Relaxed structures: Fd-3m Si(111) on Fm-3m CdF2(111)

1 cell of Si(111) on 1 of CdF2(111), with [1-10] along [10-1]; the film is strained by −1.0% and −1.0% in the plane and +0.6% along its normal. The learned potential PET-MAD placed the film on the substrate, for up to three pairs of terminations. DFT then relaxed up to 6 Å on each side of the interface, with the rest of the substrate held and the rest of the film rigid, and the same atoms of each slab alone.

The interface (Cd6F12HSi16), relaxed in r2SCAN+rVV10:
35
Lattice="3.8031 0 0 -1.9016 3.2936 0 0 0 57.6" pbc="T T F"
F 0.002 0.004 6.847
Cd 1.905 1.1 7.625
F 0.002 2.197 8.421
F 1.903 1.099 9.964
Cd 0.001 2.196 10.727
F 1.901 3.293 11.51
F 0 2.196 13.049
Cd 0 0 13.825
F 1.902 1.098 14.602
F 0 0 16.154
Cd 1.902 1.098 16.93
F 0 2.196 17.707
F 1.902 1.102 19.283
Cd 0 2.2 20.014
F 0 0.004 20.828
F -0.003 2.198 22.536
Cd -0.001 0.002 23.127
F 1.895 1.096 24.828
Si 1.89 1.098 26.509
Si 1.895 3.291 27.243
Si 1.906 3.284 29.602
Si 0.008 2.184 30.388
Si 0.016 2.178 32.74
Si 1.918 1.08 33.541
Si 1.918 1.08 35.893
Si -1.885 3.276 36.694
Si -1.885 3.276 39.046
Si 0.016 2.178 39.847
Si 0.016 2.178 42.2
Si 1.918 1.08 43
Si 1.928 1.083 45.346
Si -1.876 3.279 46.141
Si -1.876 3.279 48.488
Si 0.026 2.182 49.261
H 0.029 2.184 50.755

The strained slab of Fd-3m Si(111) alone (HSi16), relaxed in r2SCAN+rVV10:
17
Lattice="3.8031 0 0 -1.9016 3.2936 0 0 0 38.4" pbc="T T F"
Si 1.885 1.102 7.132
Si 3.789 0.004 7.764
Si 1.902 3.283 10.138
Si 0.002 2.184 10.928
Si -0.002 2.184 13.288
Si 1.9 1.086 14.088
Si 1.9 1.086 16.441
Si 1.9 3.282 17.242
Si 1.9 3.281 19.594
Si -0.002 2.184 20.395
Si -0.002 2.184 22.747
Si 1.9 1.086 23.548
Si 1.909 1.089 25.893
Si -1.894 3.285 26.689
Si -1.894 3.285 29.036
Si 0.008 2.188 29.809
H 0.011 2.19 31.302
